Relaxed structures from a DFT study of Os on Ti's site at the prismatic ⟨a⟩ edge dislocation in Ti (P63/mmc)

They can include metastable forms and reference structures, such as a clean host or a free molecule. Learned potentials proposed many of the starting structures, and made any amorphous part.

The defect in the dipole's cell (OsTi647), relaxed in PBEsol with the first 424 atoms held:
648
Lattice="39.0903 0 0 1.3669 30.2865 0 0 0 9.1859" pbc="T T T"
Ti 32.385 1.411 0.001
Ti 23.411 1.481 0.001
Ti 35.373 1.464 0.001
Ti 38.375 1.549 0.001
Ti 20.424 1.571 0.001
Ti 2.349 1.72 0.001
Ti 17.387 1.731 0.001
Ti 5.351 1.794 0.001
Ti 8.366 1.8 0.001
Ti 11.387 1.804 0.001
Ti 14.396 1.802 0.001
Ti 24.913 3.932 0.001
Ti 27.893 3.876 0.001
Ti 30.874 3.868 0.001
Ti 33.861 3.909 0.001
Ti 21.937 4.013 0.001
Ti 36.849 3.979 0.001
Ti 0.764 4.079 0.001
Ti 18.945 4.115 0.001
Ti 3.854 4.269 0.001
Ti 6.862 4.295 0.001
Ti 9.87 4.295 0.001
Ti 12.877 4.305 0.001
Ti 15.878 4.289 0.001
Ti 26.432 6.398 0.001
Ti 29.382 6.362 0.001
Ti 32.337 6.375 0.001
Ti 35.302 6.436 0.001
Ti 23.477 6.478 0.001
Ti 38.282 6.525 0.001
Ti 2.228 6.642 0.002
Ti 20.506 6.574 0.001
Ti 17.483 6.685 0.001
Ti 5.391 6.898 0.001
Ti 8.375 6.884 0.002
Ti 11.351 6.891 0.001
Ti 14.333 6.92 0.001
Ti 27.943 8.894 0.002
Ti 30.827 8.877 0.002
Ti 33.71 8.913 0.002
Ti 25.071 8.961 0.001
Ti 36.578 9 0.001
Ti 22.211 9.059 0.001
Ti 39.423 9.109 0.001
Ti 19.377 9.171 0.001
Ti 3.113 9.296 0.001
Ti 16.602 9.344 0.001
Ti 5.839 9.607 0.001
Ti 8.523 9.632 0
Ti 11.192 9.638 0.001
Ti 13.875 9.627 0
Ti 37.869 11.627 0.001
Ti 20.923 11.703 0.001
Ti 1.561 11.802 0.001
Ti 18.141 11.864 0.001
Ti 4.327 12.024 0.001
Ti 15.372 12.058 0
Ti 7.117 12.158 0
Ti 9.85 12.176 0
Ti 12.583 12.172 0
Ti 39.161 14.312 0.001
Ti 2.85 14.49 0
Ti 16.836 14.532 0
Ti 5.649 14.619 0
Ti 14.035 14.642 0
Ti 8.451 14.713 0
Ti 11.234 14.721 0
Ti 1.383 16.986 0.001
Ti 4.19 17.102 0
Ti 15.478 17.134 0
Ti 7.008 17.199 0
Ti 12.66 17.216 0
Ti 9.834 17.254 0
Ti 2.712 19.585 0
Ti 16.933 19.626 0.001
Ti 5.546 19.679 0
Ti 8.393 19.742 0
Ti 14.098 19.705 0
Ti 11.25 19.751 0
Ti 1.205 22.046 0.001
Ti 4.048 22.139 0
Ti 6.919 22.209 0
Ti 9.806 22.24 0
Ti 12.693 22.23 0
Ti 15.567 22.177 0
Ti 2.381 24.583 0.001
Ti 17.145 24.63 0.001
Ti 5.343 24.656 0.001
Ti 8.299 24.703 0.001
Ti 11.252 24.716 0.001
Ti 14.201 24.69 0
Ti 39.858 26.967 0.001
Ti 3.774 27.076 0.001
Ti 6.763 27.138 0.001
Ti 15.732 27.129 0.001
Ti 18.709 27.059 0.001
Ti 9.754 27.17 0.001
Ti 12.748 27.167 0.001
Ti 38.268 29.313 0.001
Ti 2.236 29.48 0.001
Ti 20.234 29.476 0.001
Ti 5.241 29.573 0.001
Ti 8.236 29.614 0.001
Ti 11.249 29.623 0.001
Ti 14.257 29.614 0.001
Ti 17.243 29.571 0.001
Ti 33.896 0.686 2.298
Ti 21.884 0.766 2.297
Ti 36.899 0.769 2.298
Ti 0.867 0.935 2.298
Ti 18.854 0.921 2.297
Ti 3.864 1.004 2.298
Ti 6.856 1.041 2.298
Ti 9.875 1.048 2.298
Ti 12.889 1.037 2.298
Ti 15.872 0.995 2.297
Ti 26.385 3.129 2.298
Ti 29.379 3.104 2.298
Ti 32.376 3.125 2.298
Ti 23.403 3.187 2.298
Ti 35.368 3.178 2.298
Ti 20.412 3.292 2.297
Ti 38.373 3.281 2.298
Ti 2.346 3.454 2.298
Ti 5.339 3.489 2.298
Ti 8.357 3.471 2.298
Ti 11.383 3.473 2.298
Ti 14.395 3.491 2.297
Ti 17.376 3.454 2.297
Ti 24.949 5.619 2.298
Ti 27.9 5.572 2.298
Ti 30.854 5.567 2.298
Ti 33.814 5.604 2.298
Ti 22 5.694 2.297
Ti 36.776 5.669 2.298
Ti 0.678 5.772 2.298
Ti 19.022 5.796 2.297
Ti 3.771 5.925 2.298
Ti 6.843 5.861 2.298
Ti 9.865 5.852 2.298
Ti 12.887 5.869 2.298
Ti 15.95 5.94 2.297
Ti 29.377 8.042 2.298
Ti 23.627 8.146 2.298
Ti 26.494 8.072 2.298
Ti 32.266 8.056 2.298
Ti 35.148 8.111 2.298
Ti 20.787 8.239 2.297
Ti 38.002 8.199 2.298
Ti 1.756 8.311 2.298
Ti 7.156 8.42 2.299
Ti 9.861 8.409 2.297
Ti 12.566 8.43 2.298
Ti 17.958 8.35 2.297
Ti 4.507 8.522 2.297
Ti 15.214 8.545 2.297
Ti 22.278 10.708 2.297
Ti 36.501 10.655 2.298
Ti 19.467 10.822 2.297
Ti 39.325 10.765 2.298
Ti 3.027 10.933 2.298
Ti 8.491 11.031 2.296
Ti 11.216 11.036 2.297
Ti 16.682 10.976 2.297
Ti 5.783 11.106 2.297
Ti 13.925 11.126 2.296
Ti 37.844 13.247 2.298
Ti 1.539 13.408 2.297
Ti 18.159 13.468 2.297
Ti 4.312 13.583 2.297
Ti 15.382 13.616 2.296
Ti 7.101 13.678 2.296
Ti 9.845 13.676 2.296
Ti 12.59 13.691 2.296
Ti 39.16 15.911 2.297
Ti 2.842 16.089 2.297
Ti 16.836 16.133 2.297
Ti 5.642 16.208 2.297
Ti 14.029 16.231 2.296
Ti 8.444 16.283 2.297
Ti 11.225 16.29 2.296
Ti 1.352 18.601 2.297
Ti 4.16 18.729 2.297
Ti 6.988 18.82 2.297
Ti 12.653 18.835 2.297
Ti 15.484 18.76 2.297
Ti 9.82 18.866 2.297
Ti 2.621 21.239 2.297
Ti 5.482 21.335 2.297
Ti 16.987 21.277 2.297
Ti 8.358 21.395 2.297
Ti 11.242 21.402 2.297
Ti 14.12 21.357 2.297
Ti 39.953 23.716 2.297
Ti 3.851 23.811 2.297
Ti 15.668 23.847 2.297
Ti 6.816 23.886 2.297
Ti 9.772 23.919 2.297
Ti 12.721 23.905 2.297
Ti 2.291 26.268 2.297
Ti 5.279 26.346 2.297
Ti 17.201 26.312 2.297
Ti 8.265 26.399 2.297
Ti 11.247 26.414 2.297
Ti 14.226 26.38 2.297
Ti 39.85 28.698 2.297
Ti 3.764 28.789 2.297
Ti 6.75 28.849 2.297
Ti 15.731 28.833 2.297
Ti 18.706 28.764 2.297
Ti 9.744 28.885 2.297
Ti 12.745 28.879 2.297
Ti 32.385 1.41 4.594
Ti 23.411 1.481 4.594
Ti 35.373 1.464 4.594
Ti 38.375 1.549 4.594
Ti 20.424 1.571 4.594
Ti 2.349 1.72 4.594
Ti 17.387 1.73 4.594
Ti 5.351 1.794 4.594
Ti 8.366 1.8 4.594
Ti 11.387 1.803 4.594
Ti 14.396 1.802 4.594
Ti 24.913 3.932 4.594
Ti 27.893 3.875 4.594
Ti 30.874 3.868 4.594
Ti 33.861 3.909 4.594
Ti 21.937 4.013 4.594
Ti 36.849 3.979 4.594
Ti 0.764 4.079 4.594
Ti 18.945 4.115 4.594
Ti 3.854 4.269 4.594
Ti 6.862 4.295 4.594
Ti 9.87 4.295 4.594
Ti 12.877 4.305 4.594
Ti 15.878 4.289 4.594
Ti 26.432 6.398 4.594
Ti 29.382 6.362 4.594
Ti 32.337 6.375 4.594
Ti 35.302 6.436 4.594
Ti 23.477 6.478 4.594
Ti 38.282 6.525 4.594
Ti 2.228 6.642 4.595
Ti 20.506 6.574 4.594
Ti 17.483 6.685 4.594
Ti 5.39 6.898 4.594
Ti 8.375 6.884 4.595
Ti 11.351 6.89 4.594
Ti 14.332 6.92 4.594
Ti 27.943 8.894 4.594
Ti 30.827 8.877 4.595
Ti 33.71 8.913 4.595
Ti 25.071 8.961 4.594
Ti 36.578 9 4.594
Ti 22.211 9.059 4.594
Ti 39.423 9.109 4.594
Ti 19.377 9.171 4.594
Ti 3.113 9.296 4.594
Ti 16.602 9.344 4.594
Ti 5.839 9.607 4.594
Ti 8.523 9.632 4.593
Ti 11.192 9.638 4.594
Ti 13.875 9.628 4.593
Ti 37.869 11.626 4.594
Ti 20.923 11.703 4.594
Ti 1.561 11.802 4.594
Ti 18.142 11.864 4.594
Ti 4.327 12.024 4.593
Ti 15.372 12.058 4.593
Ti 7.117 12.158 4.593
Ti 9.85 12.176 4.593
Ti 12.583 12.172 4.593
Ti 39.161 14.313 4.594
Ti 2.85 14.49 4.593
Ti 16.836 14.532 4.593
Ti 5.649 14.619 4.593
Ti 14.035 14.642 4.593
Ti 8.451 14.714 4.593
Ti 11.234 14.721 4.593
Ti 1.383 16.986 4.594
Ti 4.19 17.102 4.593
Ti 15.478 17.134 4.593
Ti 7.008 17.199 4.593
Ti 12.66 17.216 4.593
Ti 9.834 17.254 4.593
Ti 2.712 19.585 4.593
Ti 16.933 19.626 4.593
Ti 5.546 19.679 4.593
Ti 8.393 19.742 4.593
Ti 14.098 19.705 4.593
Ti 11.25 19.751 4.593
Ti 1.205 22.046 4.594
Ti 4.048 22.139 4.593
Ti 6.919 22.209 4.593
Ti 9.806 22.24 4.593
Ti 12.693 22.23 4.593
Ti 15.567 22.177 4.593
Ti 2.381 24.582 4.593
Ti 17.145 24.63 4.593
Ti 5.343 24.656 4.594
Ti 8.299 24.703 4.593
Ti 11.252 24.716 4.593
Ti 14.201 24.69 4.593
Ti 39.858 26.967 4.594
Ti 3.774 27.076 4.594
Ti 6.763 27.138 4.594
Ti 15.732 27.129 4.594
Ti 18.709 27.059 4.594
Ti 9.754 27.17 4.594
Ti 12.748 27.167 4.594
Ti 38.268 29.313 4.594
Ti 2.236 29.48 4.594
Ti 20.234 29.476 4.594
Ti 5.241 29.573 4.594
Ti 8.236 29.614 4.594
Ti 11.249 29.623 4.594
Ti 14.257 29.615 4.594
Ti 17.243 29.571 4.594
Ti 33.896 0.685 6.891
Ti 21.884 0.766 6.89
Ti 36.899 0.769 6.89
Ti 0.867 0.935 6.891
Ti 18.854 0.92 6.89
Ti 3.864 1.004 6.89
Ti 6.856 1.041 6.891
Ti 9.875 1.048 6.891
Ti 12.889 1.037 6.89
Ti 15.872 0.995 6.89
Ti 26.385 3.129 6.891
Ti 29.379 3.104 6.891
Ti 32.376 3.125 6.891
Ti 23.403 3.187 6.89
Ti 35.368 3.178 6.891
Ti 20.412 3.292 6.89
Ti 38.373 3.281 6.891
Ti 2.346 3.454 6.891
Ti 5.339 3.489 6.891
Ti 8.357 3.471 6.891
Ti 11.383 3.473 6.891
Ti 14.395 3.491 6.89
Ti 17.376 3.454 6.89
Ti 24.949 5.619 6.891
Ti 27.901 5.572 6.891
Ti 30.854 5.567 6.891
Ti 33.814 5.604 6.891
Ti 22 5.694 6.89
Ti 36.776 5.669 6.891
Ti 0.678 5.773 6.891
Ti 19.022 5.796 6.89
Ti 3.771 5.925 6.891
Ti 6.843 5.861 6.89
Ti 9.865 5.852 6.891
Ti 12.887 5.869 6.891
Ti 15.95 5.94 6.89
Ti 29.377 8.042 6.891
Ti 23.627 8.146 6.891
Ti 26.494 8.072 6.891
Ti 32.266 8.056 6.891
Ti 35.148 8.111 6.891
Ti 20.787 8.239 6.89
Ti 38.002 8.199 6.891
Ti 1.756 8.311 6.891
Ti 7.156 8.42 6.893
Ti 9.861 8.409 6.89
Ti 12.566 8.43 6.89
Ti 17.958 8.35 6.89
Ti 4.507 8.522 6.89
Ti 15.214 8.545 6.89
Ti 22.278 10.708 6.89
Ti 36.501 10.655 6.891
Ti 19.467 10.822 6.89
Ti 39.325 10.765 6.891
Ti 3.027 10.933 6.891
Ti 8.491 11.031 6.889
Ti 11.216 11.037 6.89
Ti 16.682 10.977 6.89
Ti 5.783 11.106 6.89
Ti 13.925 11.126 6.889
Ti 37.844 13.247 6.891
Ti 1.539 13.408 6.89
Ti 18.159 13.468 6.89
Ti 4.312 13.583 6.89
Ti 15.382 13.616 6.889
Ti 7.101 13.678 6.889
Ti 9.845 13.676 6.89
Ti 12.59 13.691 6.889
Ti 39.16 15.911 6.89
Ti 2.842 16.089 6.89
Ti 16.835 16.133 6.89
Ti 5.642 16.209 6.89
Ti 14.029 16.231 6.89
Ti 8.444 16.283 6.89
Ti 11.226 16.29 6.89
Ti 1.352 18.601 6.89
Ti 4.16 18.729 6.89
Ti 6.988 18.82 6.89
Ti 12.653 18.835 6.89
Ti 15.484 18.76 6.89
Ti 9.82 18.866 6.89
Ti 2.621 21.239 6.89
Ti 5.482 21.335 6.89
Ti 16.987 21.277 6.89
Ti 8.358 21.395 6.89
Ti 11.242 21.402 6.89
Ti 14.12 21.357 6.89
Ti 39.953 23.716 6.89
Ti 3.851 23.811 6.89
Ti 15.668 23.847 6.89
Ti 6.816 23.886 6.89
Ti 9.772 23.919 6.89
Ti 12.721 23.905 6.89
Ti 2.291 26.268 6.89
Ti 5.279 26.346 6.89
Ti 17.201 26.312 6.89
Ti 8.265 26.399 6.89
Ti 11.247 26.414 6.89
Ti 14.226 26.38 6.89
Ti 39.85 28.698 6.89
Ti 3.764 28.789 6.89
Ti 6.75 28.849 6.89
Ti 15.731 28.832 6.89
Ti 18.706 28.764 6.89
Ti 9.744 28.885 6.89
Ti 12.745 28.879 6.89
Ti 29.389 1.389 0.003
Ti 29.388 11.424 0.002
Ti 32.219 11.444 0.002
Ti 26.559 11.481 0.001
Ti 35.052 11.515 0.001
Ti 23.73 11.569 0.004
Ti 27.999 14.02 0.005
Ti 30.77 14.002 0.002
Ti 33.575 14.047 0
Ti 25.19 14.092 0
Ti 36.382 14.145 0.002
Ti 22.394 14.213 0.004
Ti 19.619 14.38 0.007
Ti 26.629 16.607 0.002
Ti 29.365 16.643 0.005
Ti 32.115 16.597 0.004
Ti 23.84 16.721 0.037
Ti 34.908 16.659 0.002
Ti 37.686 16.819 0.002
Ti 25.259 19.182 0.009
Ti 30.705 19.271 0.016
Ti 36.193 19.304 0.006
Ti 19.746 19.524 0.011
Ti 38.98 19.467 0
Ti 21.288 21.992 0.017
Ti 35.348 24.344 0.004
Ti 26.243 24.388 0.04
Ti 29.266 24.43 0.01
Ti 32.295 24.429 -0.001
Ti 20.124 24.537 0.019
Ti 24.732 26.803 0.014
Ti 30.775 26.811 0.011
Ti 33.805 26.789 0.004
Ti 36.797 26.792 0.001
Ti 21.723 26.92 0
Ti 29.251 29.233 0.002
Ti 32.278 29.229 0
Ti 26.244 29.261 0.005
Ti 35.278 29.256 0.004
Ti 27.934 19.31 0.091
Ti 24.101 21.796 0.096
Ti 29.381 21.877 0.113
Ti 24.878 0.691 2.298
Ti 27.871 0.663 2.298
Ti 30.896 0.658 2.298
Ti 27.95 10.548 2.298
Ti 30.806 10.532 2.299
Ti 25.11 10.614 2.298
Ti 33.658 10.576 2.298
Ti 29.374 13.034 2.299
Ti 26.552 13.103 2.299
Ti 32.2 13.068 2.299
Ti 35.023 13.143 2.298
Ti 23.741 13.201 2.298
Ti 20.939 13.315 2.298
Ti 27.991 15.589 2.3
Ti 30.755 15.57 2.299
Ti 33.564 15.627 2.299
Ti 25.189 15.679 2.3
Ti 36.371 15.739 2.298
Ti 22.373 15.824 2.299
Ti 19.609 16.001 2.298
Ti 26.6 18.125 2.3
Ti 29.384 18.148 2.3
Ti 32.119 18.11 2.299
Ti 34.898 18.196 2.298
Ti 23.861 18.4 2.3
Ti 37.667 18.413 2.298
Ti 21.114 18.507 2.299
Ti 18.302 18.653 2.297
Ti 33.479 20.625 2.299
Os 28.437 20.694 2.3
Ti 30.865 20.672 2.3
Ti 25.835 20.777 2.3
Ti 36.142 20.932 2.299
Ti 22.704 20.963 2.299
Ti 38.886 21.118 2.298
Ti 19.861 21.181 2.298
Ti 27.791 23.306 2.3
Ti 30.771 23.403 2.3
Ti 33.737 23.351 2.299
Ti 24.702 23.532 2.3
Ti 21.691 23.642 2.298
Ti 36.917 23.606 2.298
Ti 18.634 23.75 2.297
Ti 26.272 26.014 2.299
Ti 29.231 25.993 2.299
Ti 32.271 25.978 2.299
Ti 35.282 25.987 2.298
Ti 23.201 26.074 2.299
Ti 20.179 26.232 2.298
Ti 38.376 26.165 2.297
Ti 24.719 28.526 2.298
Ti 27.738 28.478 2.299
Ti 30.76 28.489 2.299
Ti 33.777 28.476 2.298
Ti 36.785 28.526 2.298
Ti 21.711 28.653 2.298
Ti 27.934 19.309 4.51
Ti 24.101 21.795 4.503
Ti 29.381 21.877 4.486
Ti 26.39 1.418 4.598
Ti 29.389 1.389 4.593
Ti 29.388 11.424 4.595
Ti 32.219 11.444 4.595
Ti 26.559 11.481 4.596
Ti 35.052 11.515 4.595
Ti 23.73 11.569 4.592
Ti 27.999 14.02 4.595
Ti 30.77 14.002 4.596
Ti 33.575 14.047 4.598
Ti 25.19 14.092 4.598
Ti 36.382 14.145 4.595
Ti 22.394 14.213 4.593
Ti 19.619 14.381 4.589
Ti 26.629 16.606 4.598
Ti 29.365 16.642 4.595
Ti 32.115 16.597 4.594
Ti 23.84 16.721 4.562
Ti 34.908 16.659 4.595
Ti 37.686 16.819 4.594
Ti 21.069 16.889 4.601
Ti 18.284 17.036 4.601
Ti 25.259 19.181 4.592
Ti 33.431 19.165 4.601
Ti 30.705 19.271 4.583
Ti 36.193 19.304 4.591
Ti 22.528 19.38 4.639
Ti 19.746 19.524 4.586
Ti 38.98 19.467 4.595
Ti 34.745 21.741 4.608
Ti 32.102 21.88 4.615
Ti 37.47 21.932 4.599
Ti 21.289 21.992 4.58
Ti 18.435 22.093 4.601
Ti 35.348 24.344 4.592
Ti 23.142 24.398 4.619
Ti 26.244 24.388 4.558
Ti 29.266 24.43 4.59
Ti 32.295 24.429 4.599
Ti 20.124 24.537 4.576
Ti 38.476 24.482 4.596
Ti 24.732 26.803 4.583
Ti 27.739 26.805 4.615
Ti 30.775 26.811 4.586
Ti 33.805 26.788 4.593
Ti 36.797 26.792 4.595
Ti 21.723 26.919 4.596
Ti 29.251 29.233 4.595
Ti 32.278 29.229 4.597
Ti 23.26 29.328 4.599
Ti 26.244 29.261 4.591
Ti 35.278 29.255 4.592
Ti 26.704 21.863 4.812
Ti 24.867 0.686 6.891
Ti 27.882 0.663 6.891
Ti 30.895 0.661 6.891
Ti 27.951 10.544 6.891
Ti 30.806 10.532 6.891
Ti 25.108 10.613 6.891
Ti 33.657 10.578 6.891
Ti 29.374 13.032 6.892
Ti 26.553 13.102 6.892
Ti 32.199 13.068 6.892
Ti 35.024 13.148 6.891
Ti 23.736 13.188 6.891
Ti 20.933 13.315 6.891
Ti 27.978 15.588 6.893
Ti 30.755 15.573 6.892
Ti 33.555 15.642 6.892
Ti 25.17 15.69 6.893
Ti 36.367 15.744 6.891
Ti 22.394 15.81 6.892
Ti 19.611 15.973 6.891
Ti 26.64 18.131 6.893
Ti 32.072 18.116 6.892
Ti 23.847 18.243 6.893
Ti 29.338 18.156 6.892
Ti 34.884 18.21 6.891
Ti 37.657 18.411 6.891
Ti 21.061 18.507 6.892
Ti 18.3 18.67 6.89
Ti 33.404 20.641 6.892
Ti 25.33 20.666 6.893
Ti 28.099 20.671 6.894
Ti 30.739 20.657 6.892
Ti 36.127 20.911 6.892
Ti 22.688 21.091 6.892
Ti 38.885 21.118 6.891
Ti 19.874 21.166 6.891
Ti 24.789 23.401 6.893
Ti 30.781 23.419 6.893
Ti 33.746 23.361 6.892
Ti 27.807 23.501 6.893
Ti 36.904 23.602 6.891
Ti 21.589 23.656 6.891
Ti 18.635 23.769 6.89
Ti 26.21 25.992 6.892
Ti 29.286 26.002 6.892
Ti 32.281 25.999 6.892
Ti 35.28 25.987 6.891
Ti 23.214 26.09 6.892
Ti 20.182 26.215 6.891
Ti 38.377 26.167 6.89
Ti 24.73 28.509 6.891
Ti 27.73 28.498 6.892
Ti 30.761 28.483 6.892
Ti 33.789 28.479 6.891
Ti 36.786 28.529 6.891
Ti 21.7 28.651 6.891
Ti 26.703 21.863 8.974
Ti 22.528 19.38 9.146
Ti 26.391 1.418 9.184
Ti 21.069 16.889 9.182
Ti 18.284 17.036 9.18
Ti 33.431 19.165 9.182
Ti 34.745 21.741 9.177
Ti 32.102 21.88 9.169
Ti 37.47 21.932 9.183
Ti 18.435 22.093 9.18
Ti 23.142 24.398 9.164
Ti 38.476 24.482 9.184
Ti 27.739 26.805 9.168
Ti 23.26 29.328 9.182
